Relaxed structures: amorphous Si78P16Al6 oxide

A learned potential made each cell by melting and quenching, and DFT then relaxed it at 0 K.

A cell of the glass, with its volume free (Al2O70P6Si26), relaxed in r2SCAN+rVV10:
104
Lattice="11.721 0 0 0 11.721 0 0 0 11.721" pbc="T T T"
O 10.014 0.785 0.143
Si 4.825 1.774 0.111
Si 9.044 7.061 0.107
Si 11.469 8.79 0.331
O 4.17 3.278 0.362
Si 10.199 4.352 0.438
O 1.073 7.899 0.527
Si 2.11 6.696 0.679
O 9.32 3.089 0.944
Si 9.36 1.553 1.39
O 5.477 1.177 1.489
O 6.015 6.908 1.469
O 3.446 7.033 1.469
O 1.327 5.59 1.631
O 9.027 7.321 1.722
O 5.18 9.954 1.688
O 10.869 9.195 1.793
O 7.882 1.056 1.93
O 10.733 4.85 1.927
Si 4.715 6.842 2.422
P 6.551 1.672 2.535
P 0.156 5.572 2.619
Si 10.137 8.035 2.641
O 10.319 1.216 2.713
O 6.58 3.105 2.76
O 11.355 6.976 2.989
P 5.46 9.489 3.032
O 4.77 5.488 3.276
O 7.003 9.336 3.329
O 4.867 8.104 3.451
O 6.266 0.803 3.838
O 0.491 4.845 3.879
O 2.317 7.04 4.009
O 9.442 8.553 3.974
P 9.96 1.273 4.23
O 4.89 10.362 4.207
Si 7.918 8.67 4.506
O 9.48 11.56 4.61
O 9.151 2.391 4.665
O 4.38 3.321 4.715
Si 4.82 4.869 4.751
Si 5.241 0.064 4.898
O 11.432 1.197 4.917
O 1.839 2.399 4.863
O 7.34 7.277 5.005
O 3.875 0.881 5.159
P 2.544 6.696 5.415
Si 3.378 2.371 5.501
O 6.193 5.054 5.571
Al 0.009 5.187 5.556
O 3.639 5.582 5.639
P 0.569 2.196 5.723
O 7.974 9.733 5.716
O 10.222 5.865 5.909
O 11.594 3.481 5.995
Si 9.182 10.767 6.019
O 1.328 6.149 6.181
O 3.146 7.896 6.23
Si 6.847 6.371 6.265
O 5.782 11.471 6.384
O 10.474 9.943 6.537
O 3.151 2.812 7.049
O 5.66 7.163 7.028
O 0.966 1.535 7.058
O 8.669 0.036 7.182
O 8.033 6.084 7.302
Si 9.679 6.102 7.41
Si 4.273 7.871 7.421
O 4.598 9.415 7.719
O 10.174 7.599 7.835
Si 5.362 10.83 7.831
Si 10.445 9.149 7.984
Si 1.907 2.548 8.104
O 10.24 5.088 8.499
O 4.347 0.085 8.617
O 0.99 3.725 8.595
O 3.55 7.037 8.61
Si 8.273 11.1 8.639
O 0.128 9.48 8.733
O 6.721 10.686 8.677
O 9.194 9.777 8.82
O 2.458 1.713 9.34
Al 11.157 3.944 9.418
O 11.32 0.211 9.599
Si 3.226 0.356 9.741
O 10.193 2.51 9.663
O 8.62 0.42 9.792
O 4.371 4.713 9.784
Si 0.517 10.626 9.814
O 2.11 10.909 9.758
Si 3.84 6.255 9.98
Si 10.059 1.047 10.226
O 5.855 2.423 10.682
O 5.016 7.113 10.709
Si 5.214 3.931 10.948
O 2.518 6.174 10.929
O 11.414 4.259 11.149
O 3.898 0.616 11.201
O 7.604 7.401 11.185
O 10.307 7.932 11.272
O 0.16 10.116 11.298
O 6.317 4.991 11.46
O 9.193 5.481 11.615
Si 6.253 6.618 11.625

A cell of the glass, with its volume free (Al2O65P4Si26), relaxed in r2SCAN+rVV10:
97
Lattice="11.402 0 0 0 11.402 0 0 0 11.402" pbc="T T T"
O 2.792 5.356 0.064
Si 8.151 6.409 0.091
O 5.36 9.663 0.108
Si 10.921 6.832 0.288
Si 2.491 3.836 0.372
Al 3.893 6.549 0.592
O 1.655 9.524 0.702
Si 4.667 10.944 0.704
O 5.678 0.787 0.825
O 10.138 1.21 0.83
O 7.499 5.117 0.784
O 9.446 6.929 0.936
Si 8.81 2.08 1.356
O 0.632 7.331 1.381
O 5.144 5.886 1.542
O 5.806 3.312 1.641
O 3.092 7.745 1.583
P 1.733 8.361 1.73
Si 6.302 4.843 1.825
O 2.102 3.587 1.901
O 9.428 3.442 1.994
Si 6.017 1.776 2.052
O 3.899 10.729 2.134
O 7.627 1.556 2.342
O 1.422 8.936 3.108
O 2.254 1.332 3.157
O 4.938 1.415 3.232
Si 3.616 0.435 3.277
Si 1.67 2.849 3.253
O 6.977 4.91 3.299
Si 10.112 3.877 3.405
O 0.077 2.995 3.539
O 10.337 5.482 3.549
O 1.968 6.666 4.124
O 2.423 3.649 4.46
O 8.987 3.581 4.556
Si 7.443 4.082 4.591
O 11.162 7.76 4.65
P 1.375 7.939 4.556
O 3.53 11.044 4.655
O 6.584 2.719 4.793
Si 10.369 6.378 4.925
O 8.881 6.796 5.524
O 1.818 8.826 5.635
O 7.049 5.025 5.839
Si 5.58 2.345 5.967
O 4.28 3.287 5.976
P 2.741 3.613 5.972
O 11.103 5.404 6.026
Si 4.158 11 6.12
O 5.243 0.822 6.176
Si 7.489 6.506 6.331
O 6.321 7.611 6.254
O 2.057 2.251 6.421
O 4.996 9.713 6.456
O 2.418 4.762 6.784
O 3.009 11.297 7.215
O 6.428 2.771 7.341
Si 5.407 8.439 7.34
Si 2.124 1.161 7.631
Si 10.878 5.41 7.619
O 4.005 7.716 7.805
O 9.45 4.618 7.857
O 0.618 0.701 7.964
O 7.56 6.344 7.957
O 10.731 6.99 8.02
O 11.309 9.563 8.56
O 0.432 4.67 8.695
O 6.114 8.828 8.733
P 6.057 3.176 8.751
Si 8.289 5.198 8.79
O 2.918 1.846 8.885
O 4.678 3.889 8.904
O 1.679 7.384 9.028
Si 0.159 7.996 8.971
Si 11.363 11.106 9.072
Si 3.192 7.93 9.175
O 7.211 4.005 9.268
O 9.965 0.377 9.602
O 5.636 1.92 9.587
O 2.892 9.464 9.658
Si 4.044 2.524 9.769
O 10.37 2.96 10.049
O 8.846 5.797 10.143
Si 0.107 4.1 10.179
O 0.959 11.191 10.339
O 4.239 7.398 10.397
Al 5.849 8.44 10.4
O 11.006 7.9 10.486
Si 9.738 1.599 10.656
O 1.342 3.28 10.786
Si 2.246 10.381 10.818
O 7.083 7.514 11.133
O 3.404 0.037 11.177
O 8.245 2.115 11.184
O 11.248 5.317 11.228
O 3.747 2.889 11.278

A cell of the glass, with its volume free (Al2O68P6Si25), relaxed in r2SCAN+rVV10:
101
Lattice="11.355 0 0 0 11.355 0 0 0 11.355" pbc="T T T"
P 1.692 5.51 0.055
O 4.054 8.463 0.066
O 10.259 2.021 0.227
O 6.07 4.247 0.183
O 3.12 6.005 0.332
P 2.675 9.068 0.343
O 2.918 10.579 0.428
O 1.658 1.451 0.543
O 1.683 4.042 0.525
O 6.362 10.433 0.696
O 0.668 6.298 0.772
O 5.538 6.645 0.921
Al 0.106 8.108 1.329
O 8.144 0.933 1.438
Si 2.026 2.738 1.39
Si 6.039 5.222 1.482
O 1.97 8.436 1.481
O 11.226 9.869 1.606
Si 9.529 1.751 1.652
O 3.55 2.701 1.91
Si 7.19 11.063 1.92
O 7.53 5.293 2.045
O 9.258 3.209 2.314
O 10.518 0.906 2.587
O 5.032 4.734 2.642
O 1.108 2.882 2.75
O 8.059 9.924 2.692
O 6.105 0.324 2.938
Si 11.179 10.802 2.872
Si 8.502 4.446 3
O 11.053 7.492 2.972
Si 4.232 3.479 3.176
O 9.601 5.572 3.41
O 1.303 11.12 3.494
P 10.117 6.914 3.987
O 3.786 0.255 4.136
O 5.103 2.479 4.055
O 2.917 3.989 4.07
Si 8.819 9.569 4.078
O 10.325 10.134 4.088
Si 5.282 0.864 4.187
P 1.57 3.231 4.191
O 8.931 7.912 4.215
O 7.688 3.911 4.268
Si 2.265 0.328 4.602
O 1.843 1.909 4.926
O 0.536 4.04 4.854
O 5.171 7.632 5.084
O 2.577 8.053 5.241
O 10.698 6.523 5.331
O 8.06 10.255 5.316
O 8.417 1.606 5.367
O 6.018 0.517 5.568
Si 8.125 3.204 5.673
P 3.936 7.983 5.789
Si 7.594 0.317 5.945
Al 10.878 4.894 6.045
O 2.131 11.004 6.071
O 9.414 3.983 6.216
O 4.22 9.588 6.424
O 6.809 3.216 6.604
P 3.16 10.44 7.092
O 3.905 7.311 7.258
O 4.918 4.936 7.429
O 7.768 0.245 7.528
O 0.469 4.92 7.473
O 3.786 0.236 7.814
Si 5.759 3.584 7.778
Si 5.001 6.427 8.037
O 2.257 9.571 7.993
O 4.729 2.395 8.102
O 6.512 7.037 8.059
O 11.16 9.048 8.915
O 6.716 4.064 8.984
Si 0.132 5.094 9.003
Si 7.819 0.739 9.061
Si 4.834 0.976 9.052
O 8.758 8.115 9.065
O 9.087 1.735 9.242
Si 1.214 9.699 9.234
O 10.598 6.398 9.259
Si 7.343 7.445 9.398
O 6.423 1.449 9.469
O 10.869 3.725 9.629
O 4.58 6.454 9.641
O 5.206 10.718 9.602
Si 10.227 7.916 9.715
O 1.348 11.219 9.794
O 1.53 5.403 9.882
O 7.889 10.753 9.973
O 3.653 1.295 10.204
Si 9.708 2.813 10.281
O 7.543 6.129 10.33
O 6.477 8.517 10.254
Si 7.214 4.544 10.4
O 1.865 8.75 10.408
Si 6.452 10.126 10.459
Si 2.425 0.505 10.842
O 8.551 3.784 10.84
Si 4.416 6.885 11.164
O 10.387 8.098 11.278
